Relaxed structures from a DFT study of interstitial H in amorphous In-Ga-Zn oxide (In:Ga:Zn = 2:1:3)

They can include metastable forms and reference structures, such as a clean host or a free molecule. Learned potentials proposed many of the starting structures, and made any amorphous part.

A periodic cell (Ga12HIn24O90Zn36, charge +1), relaxed in HSE06:
163
Lattice="12.7144 0 0 0 12.7144 0 0 0 12.7144" pbc="T T T"
O 1.765 3.219 0.118
Zn 10.193 11.018 0.102
O 12.156 11.236 0.333
O 9.116 0.019 0.567
Zn 7.795 9.171 0.604
Zn 12.642 9.294 0.647
O 11.827 1.529 0.673
Zn 5.297 11.156 0.88
O 5.864 0.254 0.986
Zn 9.886 1.854 0.993
O 1.817 9.248 1.024
In 3.472 4.175 1.096
Zn 4.727 7.367 1.089
Zn 10.128 7.442 1.131
O 2.311 5.931 1.154
Ga 0.055 0.007 1.256
O 1.851 0.48 1.347
O 9.681 9.444 1.268
Zn 0.225 3 1.36
In 7.184 5.776 1.394
O 6.631 7.795 1.374
O 11.747 4.59 1.477
Ga 0.417 5.993 1.513
O 12.067 7.614 1.579
O 7.101 10.62 1.728
O 5.132 5.468 1.82
In 7.584 12.696 2.116
O 9.039 6.019 2.178
O 4.339 10.45 2.506
O 9.713 2.353 2.897
In 2.66 9.187 2.865
H 2.106 11.764 2.911
Zn 2.466 1.532 2.978
O 6.936 1.798 2.982
O 3.595 3.342 2.981
O 4.405 7.879 3.032
O 12.131 12.495 2.965
O 0.977 2.834 3.129
In 10.408 4.473 3.1
In 6.159 9.2 3.083
O 0.573 5.827 3.411
In 9.365 10.093 3.361
Zn 10.562 0.745 3.564
Ga 4.905 6.147 3.565
Zn 12.128 7.855 3.615
O 9.03 12.147 3.585
O 8.043 8.579 3.705
Zn 5.165 2.309 3.789
O 2.079 11.279 3.755
In 2.094 4.553 3.936
O 3.956 0.838 3.957
Ga 8.039 2.654 4.124
O 1.193 8.573 4.089
O 10.737 6.412 4.219
O 6.548 6.052 4.296
In 8.582 6.675 4.341
In 4.287 11.621 4.332
O 8.693 4.386 4.443
O 10.986 9.316 4.412
O 6.177 10.72 4.519
Zn 0.039 2.571 4.811
O 3.662 5.628 4.753
In 0.259 11.98 4.776
O 11.253 3.68 4.94
O 1.165 1.11 5.334
O 6.223 3.011 5.302
O 11.146 0.278 5.456
In 12.113 5.58 5.581
O 8.653 1.86 5.697
O 1.104 4.267 5.805
Zn 6.404 4.854 5.928
O 8.775 10.472 5.863
In 9.096 12.523 5.973
In 1.479 8.835 6.092
Zn 3.912 6.815 6.249
Ga 6.923 10.613 6.177
O 8.802 7.406 6.328
O 3.52 8.667 6.338
In 10.146 8.954 6.284
O 0.385 10.649 6.294
In 9.558 3.801 6.394
O 4.205 11.203 6.351
O 0.194 7.221 6.545
Zn 6.639 1.713 6.686
O 7.082 12.377 6.829
Ga 1.799 1.563 6.973
O 5.545 6.233 7.128
Zn 11.469 1.052 7.189
O 7.909 4.814 7.234
O 3.001 2.912 7.312
O 6.369 9.269 7.305
Ga 2.041 4.438 7.385
O 10.995 5.09 7.36
O 2.802 6.064 7.744
Ga 4.543 9.556 7.667
Ga 4.019 12.374 7.712
In 7.254 7.32 7.754
O 2.285 0.108 7.982
O 0.258 1.872 8.012
O 10.404 2.624 7.953
O 9.902 12.69 7.971
O 5.074 1.13 8.051
O 10.95 9.581 8.083
Ga 12.633 10.394 8.05
O 1.176 9.061 8.272
In 0.697 6.877 8.543
O 7.598 1.98 8.55
Zn 11.919 3.636 8.673
Zn 6.61 0.134 8.802
Zn 7.252 3.953 8.838
O 0.858 4.709 8.814
Zn 9.987 5.911 8.763
Ga 9.308 1.521 8.889
O 4.628 11.082 8.876
Zn 4.055 2.55 9.019
In 4.46 6.095 9.088
O 8.927 7.567 9.184
O 4.196 8.404 9.174
O 12.431 11.642 9.345
O 5.357 4.039 9.375
Zn 1.128 0.743 9.455
O 11.581 6.893 9.623
Zn 10.486 11.819 9.624
O 6.295 6.906 9.725
Zn 2.442 9.036 9.765
O 8.723 4.756 10.013
In 10.536 8.711 10.002
O 2.421 2.335 10.152
O 7.355 12.075 10.314
O 1.669 7.34 10.384
O 10.038 0.953 10.515
O 12.027 3.474 10.737
Zn 7.76 10.342 10.661
Zn 4.117 11.487 10.68
In 1.441 4.097 10.833
O 3.404 5.151 10.876
In 8.013 6.629 10.916
Zn 5.411 8.503 10.861
O 9.744 10.509 10.863
O 2.285 10.569 10.934
Zn 0.411 11.097 11.19
O 0.638 0.483 11.302
Zn 5.218 4.325 11.309
Zn 12.649 7.33 11.294
Zn 11.711 1.641 11.378
O 12.12 9.149 11.409
O 4.19 0.522 11.465
Zn 8.332 0.507 11.539
O 7.396 8.708 11.467
O 7.098 1.991 11.586
Zn 8.074 3.635 11.576
Zn 2.576 6.573 11.955
O 4.931 10.265 11.957
In 2.409 1.323 12.116
In 10.971 4.814 12.092
O 6.884 5.196 12.147
O 9.843 6.643 12.075
O 4.049 7.791 12.146
O 0.235 5.691 12.202
Ga 5.55 1.422 12.361
Zn 3.122 9.577 12.427
O 4.665 3.02 12.629
O 9.58 3.431 12.692

A periodic cell (Ga12HIn24O90Zn36, charge -1), relaxed in r2SCAN:
163
Lattice="12.7144 0 0 0 12.7144 0 0 0 12.7144" pbc="T T T"
O 9.555 3.53 0.052
Zn 10.15 11 0.145
O 1.732 3.203 0.159
O 12.105 11.203 0.364
O 9.121 0.018 0.603
Zn 7.732 9.208 0.564
O 11.759 1.507 0.712
Zn 12.612 9.267 0.655
O 5.843 0.286 0.833
Zn 5.19 11.207 0.889
Zn 9.835 1.893 0.984
O 1.784 9.274 1.003
In 3.459 4.137 1.095
O 2.326 5.948 1.115
Zn 4.59 7.375 1.099
Zn 10.08 7.471 1.128
O 6.536 7.821 1.296
O 9.606 9.436 1.276
Ga 12.688 12.678 1.32
Zn 0.212 2.933 1.421
O 11.764 4.567 1.442
In 7.128 5.808 1.433
O 1.691 0.557 1.47
Ga 0.436 5.966 1.51
O 12.043 7.573 1.548
O 7.028 10.652 1.687
O 5.064 5.47 1.809
O 9.031 6.042 2.138
In 7.522 12.711 2.088
O 4.254 10.489 2.467
O 9.69 2.355 2.897
In 2.539 9.295 2.904
O 6.895 1.807 2.968
O 3.566 3.264 2.978
O 4.319 7.882 3.033
In 6.075 9.195 3.028
O 12.064 12.366 3.016
Zn 2.395 1.418 3.082
In 10.414 4.462 3.077
O 0.91 2.761 3.21
O 0.556 5.7 3.392
In 9.272 10.102 3.424
Zn 10.563 0.755 3.545
Ga 4.842 6.157 3.566
Zn 12.054 7.834 3.575
O 7.967 8.537 3.632
O 9 12.185 3.566
Zn 5.125 2.256 3.81
O 3.926 0.784 4.028
In 2.077 4.453 3.974
O 1.152 8.32 4.028
Ga 7.991 2.672 4.14
O 6.525 6.015 4.215
O 10.736 6.385 4.178
In 8.579 6.679 4.335
O 8.68 4.41 4.421
O 10.935 9.263 4.351
O 2.127 10.851 4.415
In 4.167 11.53 4.418
O 6.129 10.684 4.463
O 3.647 5.57 4.78
In 0.328 11.949 4.8
Zn 12.674 2.489 4.891
O 11.246 3.692 4.953
O 6.225 3.002 5.284
O 11.186 0.377 5.437
O 1.212 1.098 5.372
In 12.14 5.606 5.566
O 8.677 1.914 5.699
O 8.783 10.437 5.782
O 1.092 4.244 5.861
Zn 6.354 4.844 5.906
In 9.118 12.529 5.922
In 1.454 9.023 5.95
Ga 6.874 10.653 6.142
Zn 3.837 6.843 6.221
O 8.857 7.421 6.307
O 3.488 8.689 6.34
In 10.238 8.985 6.308
O 12.698 10.569 6.292
In 9.555 3.812 6.397
O 0.114 7.329 6.515
O 4.464 11.174 6.455
O 7.135 12.424 6.601
Zn 6.616 1.613 6.659
Ga 1.846 1.534 7.029
O 5.505 6.241 7.068
Zn 11.486 1.041 7.221
O 7.885 4.877 7.216
O 6.401 9.264 7.297
O 3.01 2.899 7.43
Ga 2.029 4.409 7.442
O 11.007 5.094 7.362
O 2.762 6.071 7.729
In 7.272 7.299 7.708
Ga 4.565 9.551 7.672
Ga 4.113 12.343 7.794
O 5.088 1.172 7.919
O 9.932 12.669 7.944
O 2.333 0.053 8.006
O 10.397 2.619 7.977
O 0.281 1.841 8.053
Ga 12.565 10.361 8.108
O 1.218 9.133 8.215
O 10.872 9.57 8.209
In 0.723 6.936 8.485
O 7.598 2.045 8.576
Zn 11.902 3.634 8.695
Zn 7.253 4.003 8.826
Zn 10.023 5.933 8.76
Ga 9.288 1.469 8.879
O 0.836 4.715 8.853
O 4.52 11.007 8.988
In 4.448 6.092 9.06
Zn 4.083 2.434 9.175
O 8.921 7.542 9.177
O 4.196 8.365 9.159
Zn 6.384 0.634 9.347
O 5.364 4.025 9.388
O 12.405 11.654 9.368
Zn 1.111 0.657 9.486
O 11.614 6.89 9.625
Zn 10.424 11.763 9.617
O 6.293 6.886 9.684
Zn 2.475 9.13 9.723
O 8.746 4.786 10.01
In 10.483 8.653 10.12
O 7.637 12.15 10.118
O 2.395 2.255 10.252
O 1.708 7.402 10.332
O 10.083 0.947 10.5
O 4.882 0.815 10.616
Zn 7.715 10.411 10.61
O 11.997 3.465 10.758
Zn 5.367 8.585 10.826
Zn 4.057 11.696 10.752
In 1.423 4.066 10.863
O 3.391 5.146 10.871
In 7.972 6.656 10.911
O 9.727 10.491 10.932
O 2.246 10.626 10.918
Zn 0.364 11.094 11.224
O 0.574 0.461 11.34
Zn 5.215 4.37 11.311
Zn 0.001 7.349 11.269
Zn 11.702 1.629 11.399
O 7.337 8.778 11.409
O 12.142 9.148 11.416
Zn 8.114 3.691 11.55
Zn 8.436 0.472 11.556
O 7.269 2.011 11.621
Zn 2.575 6.598 11.91
O 4.896 10.357 11.914
O 9.854 6.751 12.014
In 10.973 4.86 12.08
O 4.023 7.851 12.12
In 2.359 1.254 12.214
Ga 5.616 1.467 12.198
O 6.866 5.215 12.153
O 0.26 5.7 12.169
Zn 3.093 9.641 12.412
H 3.479 12.61 12.36
O 4.651 2.995 12.57

A periodic cell (Ga12HIn24O90Zn36, charge -1), relaxed in HSE06:
163
Lattice="12.7144 0 0 0 12.7144 0 0 0 12.7144" pbc="T T T"
O 9.589 3.487 0.015
O 1.748 3.198 0.146
Zn 10.153 10.989 0.131
O 12.105 11.205 0.364
O 9.12 0.019 0.59
Zn 7.715 9.211 0.565
O 11.775 1.504 0.708
Zn 12.615 9.264 0.657
O 5.873 0.298 0.823
Zn 5.195 11.23 0.895
Zn 9.858 1.884 1.006
O 1.78 9.282 1.027
In 3.463 4.135 1.095
O 2.322 5.924 1.121
Zn 4.577 7.378 1.118
Zn 10.082 7.46 1.121
O 6.524 7.831 1.304
O 9.594 9.431 1.268
Ga 12.686 12.675 1.327
Zn 0.228 2.931 1.418
In 7.123 5.834 1.424
O 1.678 0.572 1.459
O 11.762 4.562 1.47
Ga 0.432 5.969 1.523
O 12.037 7.573 1.563
O 7.029 10.658 1.695
O 5.073 5.482 1.814
O 9.013 6.034 2.147
In 7.537 12.71 2.077
O 4.257 10.487 2.46
O 9.715 2.349 2.906
In 2.535 9.323 2.914
O 6.922 1.794 2.969
O 3.583 3.294 2.978
O 4.322 7.895 3.049
In 6.07 9.204 3.025
O 12.083 12.375 3.026
Zn 2.416 1.433 3.057
In 10.413 4.46 3.096
O 0.95 2.79 3.2
O 0.57 5.719 3.401
In 9.252 10.091 3.406
O 8.998 12.159 3.548
Zn 10.557 0.73 3.576
Ga 4.855 6.171 3.567
Zn 12.041 7.842 3.593
O 7.957 8.533 3.628
Zn 5.145 2.258 3.798
O 3.941 0.79 4.004
In 2.095 4.484 3.966
O 1.13 8.38 4.033
Ga 8.005 2.659 4.145
O 6.53 6.015 4.221
O 10.729 6.376 4.2
In 8.572 6.675 4.327
O 8.688 4.399 4.419
O 10.881 9.252 4.377
O 2.151 10.891 4.373
In 4.17 11.546 4.403
O 6.106 10.677 4.456
O 3.65 5.598 4.772
In 0.349 11.948 4.794
Zn 0.01 2.531 4.877
O 11.259 3.692 4.954
O 6.242 2.993 5.281
O 11.17 0.314 5.45
O 1.197 1.095 5.375
In 12.143 5.593 5.572
O 8.711 1.903 5.686
O 1.11 4.239 5.847
O 8.723 10.451 5.787
Zn 6.388 4.846 5.899
In 9.101 12.519 5.929
In 1.454 8.981 5.97
Ga 6.81 10.682 6.146
Zn 3.848 6.836 6.244
O 8.802 7.416 6.304
In 10.126 8.999 6.299
O 0.07 10.575 6.287
In 9.564 3.8 6.391
O 3.476 8.687 6.372
O 4.497 11.184 6.442
O 0.226 7.247 6.516
O 7.122 12.444 6.58
Zn 6.604 1.62 6.67
Ga 1.837 1.529 7.024
O 5.525 6.243 7.078
Zn 11.47 1.034 7.206
O 7.903 4.844 7.203
O 6.387 9.282 7.314
O 2.997 2.89 7.426
Ga 2.033 4.406 7.434
O 11.003 5.089 7.356
In 7.247 7.328 7.723
Ga 4.554 9.542 7.691
O 2.794 6.043 7.752
Ga 4.112 12.338 7.784
O 5.082 1.162 7.934
O 9.911 12.67 7.944
O 2.338 0.055 7.991
O 0.272 1.827 8.041
O 10.399 2.615 7.971
O 10.871 9.555 8.148
Ga 12.562 10.348 8.081
O 1.191 9.104 8.23
In 0.735 6.915 8.501
O 7.598 2.048 8.568
Zn 11.91 3.623 8.693
Zn 7.254 4.008 8.821
O 0.847 4.706 8.85
Zn 10.006 5.931 8.752
Ga 9.283 1.474 8.867
O 4.479 10.994 8.973
In 4.466 6.082 9.065
Zn 4.075 2.435 9.168
O 8.92 7.563 9.176
O 4.194 8.353 9.179
Zn 6.383 0.661 9.375
O 5.36 4.031 9.391
O 12.393 11.62 9.357
Zn 1.111 0.652 9.468
O 11.606 6.905 9.598
Zn 10.427 11.792 9.622
O 6.303 6.878 9.685
Zn 2.459 9.113 9.73
O 8.73 4.798 10.001
In 10.503 8.675 10.064
O 7.626 12.154 10.133
O 2.389 2.254 10.252
O 1.684 7.389 10.348
O 10.078 0.958 10.488
O 4.869 0.809 10.63
Zn 7.733 10.407 10.594
Zn 4.063 11.682 10.748
O 12.015 3.476 10.762
In 1.435 4.058 10.858
O 3.389 5.145 10.874
In 7.987 6.661 10.903
Zn 5.354 8.58 10.854
O 9.734 10.483 10.903
O 2.241 10.617 10.927
Zn 0.359 11.086 11.216
O 0.565 0.458 11.314
Zn 5.226 4.38 11.314
Zn 12.679 7.328 11.26
Zn 11.698 1.64 11.399
O 7.331 8.778 11.405
O 12.113 9.132 11.425
Zn 8.427 0.502 11.553
O 7.246 2.032 11.583
Zn 8.123 3.706 11.565
Zn 2.573 6.591 11.914
O 4.883 10.363 11.932
O 9.848 6.697 12.031
In 10.989 4.843 12.108
O 4.005 7.856 12.143
In 2.33 1.246 12.201
Ga 5.608 1.479 12.198
O 6.885 5.236 12.159
O 0.248 5.699 12.192
Zn 3.081 9.65 12.427
H 3.498 12.666 12.407
O 4.682 3.023 12.59

A periodic cell (Ga12HIn24O90Zn36, charge -1), relaxed in r2SCAN:
163
Lattice="12.7144 0 0 0 12.7144 0 0 0 12.7144" pbc="T T T"
O 1.736 3.217 0.073
O 9.558 3.467 0.106
Zn 10.104 11.002 0.136
O 12.047 11.256 0.281
Zn 12.585 9.29 0.607
O 9.075 12.712 0.619
O 11.83 1.484 0.661
Zn 7.629 9.132 0.675
Zn 9.895 1.809 0.975
O 2.175 5.891 0.954
Zn 10.09 7.421 1.049
O 1.667 9.738 1.039
O 5.755 0.226 1.106
In 3.428 4.192 1.061
Zn 5.243 11.102 1.056
Zn 4.468 7.489 1.187
O 9.581 9.383 1.231
Ga 0.095 12.658 1.234
O 1.871 0.474 1.254
Zn 0.227 2.967 1.337
O 11.766 4.578 1.378
Ga 0.39 5.953 1.507
O 12.056 7.577 1.505
O 6.369 7.884 1.533
In 7.02 5.847 1.623
O 4.881 5.612 1.865
O 7.151 10.603 1.881
O 9.033 6.065 2.093
In 7.531 0.005 2.186
H 3.239 7.776 2.184
O 4.317 10.371 2.628
Zn 2.489 1.391 2.904
O 9.72 2.314 2.886
O 3.629 3.205 2.884
In 2.473 9.32 2.89
O 6.92 1.87 2.97
In 10.414 4.447 2.985
O 12.221 12.452 2.969
O 0.998 2.71 3.087
In 6.079 9.181 3.339
In 9.161 10.122 3.3
O 0.663 5.654 3.371
Zn 10.639 0.723 3.523
Zn 11.955 7.958 3.52
O 9.046 12.21 3.607
Ga 4.911 6.17 3.676
Zn 5.15 2.256 3.82
O 7.998 8.517 3.834
In 2.192 4.386 3.939
O 6.691 5.759 3.93
O 3.921 0.791 4.024
O 1.023 8.426 4.016
Ga 8.069 2.67 4.113
O 10.787 6.406 4.099
O 4.712 7.9 4.231
O 10.848 9.386 4.279
O 8.782 4.385 4.43
In 8.664 6.642 4.361
O 2.151 10.841 4.495
O 6.252 10.945 4.499
In 4.179 11.55 4.464
Zn 0.023 2.48 4.759
O 11.315 3.678 4.835
In 0.335 11.924 4.807
O 3.745 5.419 4.855
O 1.202 1.081 5.334
O 6.223 2.995 5.328
O 11.188 0.329 5.427
In 12.275 5.603 5.39
O 8.678 1.897 5.698
O 1.152 4.183 5.789
Zn 6.398 4.824 5.928
O 8.688 10.522 5.893
In 1.436 9.04 5.955
In 9.125 12.55 5.956
Zn 4 7.043 6.054
In 10.225 9.168 6.253
O 12.586 10.525 6.285
Ga 6.777 10.781 6.252
In 9.642 3.81 6.352
O 0.211 7.289 6.445
O 9.05 7.386 6.422
O 4.609 11.25 6.503
O 3.398 8.783 6.57
Zn 6.693 1.748 6.732
O 7.155 12.494 6.94
Ga 1.858 1.571 6.957
O 5.613 6.309 6.979
Zn 11.526 1.047 7.177
O 7.952 4.82 7.214
O 11.113 5.11 7.198
O 3.076 2.905 7.313
Ga 2.129 4.454 7.326
O 6.401 9.308 7.353
O 2.866 6.104 7.629
In 7.283 7.371 7.734
Ga 4.573 9.565 7.781
Ga 4.092 12.383 7.842
O 2.318 0.055 7.92
O 10.46 2.651 7.935
O 9.956 0.005 7.971
O 0.312 1.861 7.996
Zn 10.168 6.451 8.113
Ga 12.511 10.343 8.122
O 5.108 1.16 8.177
O 1.172 9.151 8.241
O 10.781 9.633 8.233
In 0.809 6.934 8.404
O 7.658 2.011 8.605
Zn 11.951 3.71 8.6
O 0.908 4.733 8.747
Zn 6.672 0.232 8.911
Ga 9.383 1.558 8.912
Zn 7.342 3.986 8.88
In 4.477 6.099 9.001
O 4.584 11.055 9.017
Zn 4.073 2.593 9.075
O 8.902 7.516 9.178
O 4.229 8.382 9.25
Zn 1.116 0.678 9.408
O 5.406 4.058 9.359
O 11.633 7.009 9.406
O 12.398 11.659 9.367
Zn 10.416 11.727 9.595
O 6.312 6.854 9.692
Zn 2.452 9.093 9.734
O 2.409 2.336 10.115
O 8.646 4.583 10.24
In 10.443 8.631 10.159
O 1.701 7.365 10.292
O 7.308 12.043 10.395
O 10.028 0.911 10.541
O 11.979 3.385 10.638
In 1.389 4.11 10.792
O 3.422 5.141 10.803
Zn 7.672 10.301 10.753
Zn 4.141 11.473 10.817
In 8.009 6.513 10.902
Zn 5.392 8.453 10.919
O 9.668 10.489 10.916
O 2.276 10.584 10.94
Zn 12.667 7.302 11.159
Zn 0.394 11.091 11.203
O 0.652 0.46 11.268
Zn 5.233 4.382 11.304
O 4.219 0.551 11.449
Zn 11.728 1.58 11.356
O 12.14 9.12 11.391
O 7.341 8.637 11.523
Zn 8.348 0.469 11.568
O 7.103 1.921 11.73
Zn 7.954 3.611 11.8
Zn 2.571 6.563 11.841
In 10.884 4.776 11.917
O 9.922 6.765 11.907
O 0.143 5.62 11.973
In 2.41 1.335 12.067
O 3.967 7.836 12.122
O 4.933 10.258 12.098
O 6.814 5.253 12.308
Ga 5.521 1.404 12.457
Zn 3.054 9.595 12.484
O 4.678 3.048 12.614

A periodic cell (Ga12HIn24O90Zn36, charge -1), relaxed in HSE06:
163
Lattice="12.7144 0 0 0 12.7144 0 0 0 12.7144" pbc="T T T"
O 1.749 3.22 0.066
O 9.586 3.43 0.065
Zn 10.111 10.993 0.107
O 12.053 11.261 0.271
Zn 12.577 9.282 0.598
O 9.077 12.708 0.601
O 11.843 1.484 0.656
Zn 7.617 9.122 0.679
Zn 9.91 1.8 0.987
O 2.175 5.879 0.976
Zn 10.097 7.398 1.045
O 1.655 9.72 1.043
O 5.793 0.223 1.081
In 3.431 4.194 1.069
Zn 5.254 11.106 1.059
O 1.86 0.486 1.24
Zn 4.443 7.489 1.226
O 9.585 9.377 1.214
Ga 0.092 12.658 1.234
Zn 0.239 2.969 1.333
O 11.768 4.579 1.406
Ga 0.393 5.958 1.534
O 12.054 7.572 1.524
In 7.016 5.862 1.618
O 6.362 7.883 1.552
O 4.889 5.616 1.879
O 7.162 10.6 1.884
O 9.022 6.054 2.106
In 7.55 12.707 2.17
H 3.238 7.767 2.287
O 4.331 10.347 2.619
Zn 2.504 1.408 2.885
O 9.745 2.305 2.89
O 3.634 3.231 2.891
In 2.459 9.347 2.885
O 6.947 1.843 2.969
In 10.422 4.445 3.009
O 12.235 12.452 2.969
O 1.025 2.737 3.079
In 9.178 10.105 3.257
O 0.666 5.665 3.392
In 6.096 9.183 3.351
Zn 10.632 0.69 3.545
Zn 11.951 7.959 3.547
O 9.049 12.171 3.59
Ga 4.934 6.169 3.687
Zn 5.168 2.252 3.807
O 8.021 8.519 3.829
In 2.205 4.414 3.942
O 6.709 5.741 3.928
O 3.941 0.783 3.981
O 1.011 8.473 4.023
Ga 8.087 2.65 4.108
O 10.78 6.402 4.126
In 8.655 6.631 4.345
O 4.784 7.888 4.268
O 10.816 9.377 4.314
O 8.794 4.364 4.423
O 2.179 10.874 4.435
In 4.187 11.555 4.441
O 6.234 10.936 4.502
Zn 0.059 2.511 4.744
O 11.326 3.68 4.839
In 0.373 11.938 4.791
O 3.751 5.435 4.851
O 1.202 1.091 5.332
O 6.239 2.985 5.315
O 11.184 0.288 5.432
In 12.275 5.594 5.403
O 8.7 1.873 5.683
O 1.165 4.186 5.784
Zn 6.434 4.82 5.921
O 8.634 10.534 5.935
In 1.443 9.017 5.963
In 9.12 12.534 5.966
Zn 4.028 7.046 6.07
In 10.099 9.135 6.235
In 9.649 3.794 6.341
O -0.001 10.569 6.28
Ga 6.726 10.807 6.263
O 0.292 7.234 6.442
O 8.975 7.363 6.422
O 4.61 11.269 6.49
O 3.395 8.787 6.579
Zn 6.706 1.75 6.723
Ga 1.854 1.585 6.95
O 7.145 12.509 6.937
O 5.636 6.302 6.998
Zn 11.519 1.042 7.164
O 7.967 4.762 7.198
O 11.097 5.11 7.192
O 3.064 2.915 7.313
Ga 2.132 4.468 7.324
O 6.377 9.332 7.382
O 2.89 6.096 7.652
In 7.248 7.411 7.759
Ga 4.551 9.562 7.804
Ga 4.085 12.388 7.831
O 2.321 0.079 7.91
O 10.465 2.65 7.925
O 9.944 0.013 7.968
O 0.305 1.863 7.98
Zn 10.128 6.416 8.131
O 10.794 9.606 8.145
Ga 12.513 10.341 8.084
O 5.098 1.154 8.188
O 1.148 9.124 8.249
In 0.806 6.928 8.417
O 7.66 2.012 8.597
Zn 11.957 3.707 8.599
O 0.913 4.738 8.746
Zn 6.677 0.247 8.909
Ga 9.382 1.569 8.897
Zn 7.325 3.987 8.873
In 4.486 6.096 9.014
O 4.525 11.053 9.009
Zn 4.068 2.599 9.063
O 8.894 7.541 9.181
O 4.218 8.374 9.27
Zn 1.133 0.709 9.395
O 5.391 4.07 9.369
O 11.614 7.014 9.386
O 12.381 11.623 9.357
Zn 10.425 11.773 9.605
O 6.311 6.862 9.703
Zn 2.427 9.079 9.74
O 2.405 2.349 10.12
In 10.466 8.672 10.077
O 8.61 4.602 10.221
O 1.666 7.359 10.31
O 7.298 12.042 10.392
O 10.019 0.926 10.529
O 11.989 3.401 10.64
Zn 7.687 10.299 10.731
In 1.395 4.118 10.792
O 3.417 5.152 10.815
Zn 4.124 11.481 10.82
In 8.016 6.518 10.903
O 9.672 10.488 10.876
O 2.262 10.575 10.944
Zn 5.372 8.452 10.951
Zn 12.618 7.277 11.149
O 0.646 0.47 11.239
Zn 0.39 11.1 11.188
Zn 5.233 4.392 11.316
Zn 11.722 1.595 11.354
O 12.093 9.096 11.397
O 4.195 0.558 11.478
O 7.333 8.645 11.524
Zn 8.327 0.487 11.56
O 7.086 1.941 11.716
Zn 7.969 3.624 11.797
Zn 2.561 6.567 11.853
O 9.914 6.694 11.93
In 10.909 4.763 11.953
O 0.151 5.609 11.988
In 2.388 1.341 12.06
O 4.916 10.268 12.099
O 3.949 7.841 12.163
O 6.828 5.264 12.319
Ga 5.515 1.416 12.457
Zn 3.043 9.606 12.487
O 4.688 3.064 12.635

A periodic cell (Ga12HIn24O90Zn36, charge -1), relaxed in r2SCAN:
163
Lattice="12.7144 0 0 0 12.7144 0 0 0 12.7144" pbc="T T T"
O 1.651 3.181 0.12
Zn 2.521 9.84 0.098
Zn 10.059 11.099 0.104
Zn 4.913 8.167 0.194
O 11.985 11.317 0.236
O 9.039 0.068 0.56
O 2.944 7.841 0.574
Zn 7.7 9.257 0.6
O 11.798 1.457 0.683
Zn 12.404 9.361 0.767
In 3.415 4.218 0.91
O 5.83 0.318 0.954
Zn 9.885 1.884 0.968
H 2.637 7.044 1.113
Zn 10.03 7.463 1.087
O 9.594 9.472 1.229
Zn 5.061 11.338 1.152
Ga 0.109 12.631 1.25
O 1.872 0.482 1.257
O 6.424 7.955 1.329
Zn 0.173 2.929 1.37
O 11.633 4.513 1.381
Ga 0.254 5.91 1.548
In 6.982 5.89 1.457
O 1.322 10.031 1.526
O 4.943 5.543 1.61
O 11.974 7.573 1.568
O 2.098 5.671 1.75
O 7.009 10.679 1.768
In 7.532 0.015 2.129
O 8.96 6.094 2.06
O 4.194 10.551 2.692
O 3.569 3.228 2.798
Zn 2.478 1.478 2.89
O 9.731 2.37 2.875
O 6.904 1.839 2.969
In 2.541 9.253 3.022
O 12.189 12.441 2.967
O 0.922 2.747 3.125
In 10.469 4.536 3.132
In 5.989 9.263 3.153
Ga 4.744 6.225 3.308
In 9.241 10.126 3.39
Zn 10.648 0.765 3.494
O 0.167 5.585 3.486
O 4.319 8.006 3.477
Zn 12.03 7.83 3.585
O 9.047 12.218 3.564
In 2.025 4.574 3.713
O 7.902 8.608 3.659
Zn 5.084 2.319 3.752
O 6.527 5.948 3.834
O 3.894 0.805 4.022
Ga 8.097 2.671 4.036
O 1.17 8.165 4.088
O 10.619 6.444 4.222
In 8.525 6.727 4.249
O 10.94 9.328 4.273
O 8.666 4.417 4.406
O 3.666 5.514 4.603
O 2.088 10.794 4.626
O 6.149 10.838 4.563
In 4.111 11.591 4.586
Zn 0.047 2.593 4.843
In 0.304 11.932 4.801
O 11.22 3.675 4.99
O 6.138 3.014 5.289
O 11.175 0.357 5.408
O 1.158 1.087 5.358
In 12.132 5.645 5.557
O 8.644 1.914 5.661
O 1.106 4.267 5.745
Zn 6.376 4.887 5.655
Zn 3.838 6.966 5.84
O 8.811 10.502 5.83
In 9.148 12.566 5.922
In 1.416 9.049 5.959
O 8.949 7.506 6.218
Ga 6.926 10.713 6.207
O 3.475 8.755 6.287
In 10.369 9.064 6.28
O 12.53 10.52 6.289
In 9.549 3.865 6.385
Zn 6.731 1.738 6.596
O 0.028 7.397 6.553
O 4.506 11.259 6.624
O 5.611 6.416 6.685
O 7.159 12.479 6.871
Ga 1.858 1.538 6.961
Zn 11.507 1.11 7.141
O 7.838 4.901 7.133
O 3.049 2.896 7.298
Ga 2.062 4.422 7.296
O 6.462 9.326 7.349
O 11.041 5.116 7.363
O 2.829 6.083 7.493
In 7.428 7.332 7.574
Ga 4.591 9.535 7.586
O 9.934 0.019 7.946
O 10.441 2.67 7.929
O 2.245 0.057 7.994
O 0.297 1.915 7.989
Ga 4 12.297 8.042
Ga 12.558 10.365 8.125
O 1.258 9.185 8.215
O 5.029 1.076 8.3
O 10.877 9.564 8.271
O 7.635 2.08 8.497
In 0.799 6.949 8.454
Zn 11.992 3.68 8.642
In 4.639 6.096 8.551
Zn 7.259 4.047 8.786
O 0.959 4.76 8.795
Zn 10.15 5.978 8.779
Zn 6.694 0.295 8.856
Ga 9.354 1.573 8.877
O 4.258 8.244 8.957
Zn 4.014 2.571 9.061
O 4.308 10.828 9.119
O 9.023 7.533 9.188
O 5.267 4.158 9.313
Zn 1.08 0.772 9.444
O 6.467 6.749 9.411
O 12.393 11.681 9.358
Zn 10.42 11.752 9.567
O 11.758 6.872 9.679
Zn 2.584 9.18 9.662
O 8.758 4.721 9.977
O 2.404 2.413 10.156
In 10.582 8.599 10.199
O 1.884 7.376 10.259
O 7.345 12.036 10.297
O 10.032 0.942 10.498
Zn 5.459 8.064 10.555
Zn 7.773 10.287 10.573
O 12.023 3.49 10.689
In 1.411 4.202 10.923
In 8.042 6.584 10.864
O 9.729 10.481 10.888
O 2.149 10.492 11.037
Zn 4.073 11.253 10.973
Zn 0.298 11.138 11.195
O 0.63 0.511 11.276
Zn 5.19 4.412 11.293
Zn 0.257 7.358 11.324
O 4.168 0.392 11.413
Zn 11.702 1.655 11.393
O 7.068 1.955 11.431
Zn 3.377 6.975 11.43
O 7.299 8.688 11.396
Zn 8.337 0.502 11.506
Zn 8.017 3.617 11.545
O 3.307 5.084 11.518
O 12.21 9.094 11.5
In 10.949 4.851 12.002
O 9.895 6.764 11.95
In 2.43 1.357 12.078
O 6.887 5.218 12.117
Ga 5.527 1.379 12.239
O 0.243 5.706 12.238
O 4.616 2.936 12.466
O 9.588 3.378 12.549
O 4.483 10.116 12.52
